Relaxed structures from a DFT study of gaseous SnMe2Br; name: bromodimethyltin

They can include metastable forms and fragments. An ion may have rearranged or come apart. Learned potentials proposed many of the starting structures.

The neutral form of SnMe2Br (1 Br, 2 C, 6 H and 1 Sn atoms, doublet), relaxed in ωB97X-D3(BJ):
10
pbc="F F F"
Sn 0.463 -0.835 0.35
C -0.984 -0.864 -1.238
H -1.448 -1.848 -1.298
H -0.51 -0.622 -2.19
H -1.746 -0.117 -1.005
C 1.191 1.157 0.701
H 1.781 1.501 -0.149
H 1.799 1.175 1.604
H 0.323 1.807 0.835
Br -0.87 -1.354 2.392

The cation of SnMe2Br (1 Br, 2 C, 6 H and 1 Sn atoms, charge +1, singlet), relaxed in ωB97X-D3(BJ):
10
pbc="F F F"
Sn 0.092 -0.392 0.305
C -1.265 -0.834 -1.231
H -2.06 -1.453 -0.815
H -0.726 -1.403 -1.993
H -1.66 0.086 -1.66
C 1.133 1.349 0.835
H 2.193 1.097 0.906
H 0.775 1.661 1.818
H 0.965 2.132 0.098
Br 0.553 -2.243 1.737

The anion of SnMe2Br (1 Br, 2 C, 6 H and 1 Sn atoms, charge -1, singlet), relaxed in ωB97X-D3(BJ):
10
pbc="F F F"
Sn 0.739 -1.117 0.348
C -0.871 -0.791 -1.134
H -1.431 -1.712 -1.32
H -0.435 -0.453 -2.083
H -1.561 -0.026 -0.768
C 1.091 1.05 0.613
H 1.589 1.454 -0.277
H 1.725 1.247 1.483
H 0.136 1.566 0.749
Br -0.982 -1.218 2.389
